Relaxed structures from a DFT study of gaseous BMe2(SMe); name: (methanethiolato)dimethylborane

They can include metastable forms and fragments. An ion may have rearranged or come apart. Learned potentials proposed many of the starting structures.

The neutral form of BMe2(SMe) (1 B, 3 C, 9 H and 1 S atoms, singlet), relaxed in ωB97X-D3(BJ):
14
pbc="F F F"
B 0.431 -0.258 -0.366
C 1.511 -0.916 -1.303
H 2.521 -0.638 -0.952
H 1.43 -0.65 -2.367
H 1.458 -2.016 -1.215
C 0.381 -0.539 1.184
H 1.195 -1.197 1.524
H 0.431 0.396 1.766
H -0.576 -1.015 1.462
C -1.833 1.405 0.161
S -0.747 0.829 -1.162
H -2.344 0.562 0.647
H -2.587 2.063 -0.291
H -1.271 1.975 0.913

The cation of BMe2(SMe) (1 B, 3 C, 9 H and 1 S atoms, charge +1, doublet), relaxed in ωB97X-D3(BJ):
14
pbc="F F F"
B 0.256 -0.592 -0.111
C 1.381 -0.493 -1.165
H 2.368 -0.351 -0.7
H 1.232 0.245 -1.968
H 1.404 -1.486 -1.661
C 0.335 -0.952 1.392
H 1.165 -1.653 1.577
H 0.616 -0.016 1.917
H -0.584 -1.333 1.86
C -1.646 1.466 -0.189
S -1.501 -0.216 -0.768
H -1.703 1.437 0.912
H -2.563 1.899 -0.607
H -0.759 2.045 -0.49

The neutral form of BMe(SMe) (1 B, 2 C, 6 H and 1 S atoms, doublet), relaxed in ωB97X-D3(BJ):
10
pbc="F F F"
B 0.438 -0.002 -0.499
C 0.837 -0.492 -1.923
H 0.118 -1.193 -2.363
H 1.819 -0.976 -1.896
H 0.937 0.366 -2.596
C -0.806 0.537 1.981
S -1.005 -0.361 0.414
H 0.112 0.225 2.475
H -0.787 1.609 1.799
H -1.662 0.288 2.609

The cation of BMe(SMe) (1 B, 2 C, 6 H and 1 S atoms, charge +1, singlet), relaxed in ωB97X-D3(BJ):
10
pbc="F F F"
B 0.425 -0.713 -0.121
C 1.757 -0.374 -0.705
H 2.306 -1.316 -0.852
H 2.343 0.257 -0.03
H 1.655 0.111 -1.682
C -1.751 0.57 0.688
S -1.06 -1.148 0.534
H -1.963 0.709 1.745
H -2.659 0.576 0.089
H -1.054 1.327 0.334

The anion of BMe(SMe) (1 B, 2 C, 6 H and 1 S atoms, charge -1, singlet), relaxed in ωB97X-D3(BJ):
10
pbc="F F F"
B 0.839 -0.192 -0.286
C 0.85 -0.597 -1.85
H -0.04 -1.135 -2.221
H 1.739 -1.17 -2.13
H 0.911 0.351 -2.405
C -0.862 0.592 1.918
S -0.901 0.063 0.185
H 0.182 0.562 2.234
H -1.254 1.608 2.019
H -1.464 -0.082 2.536
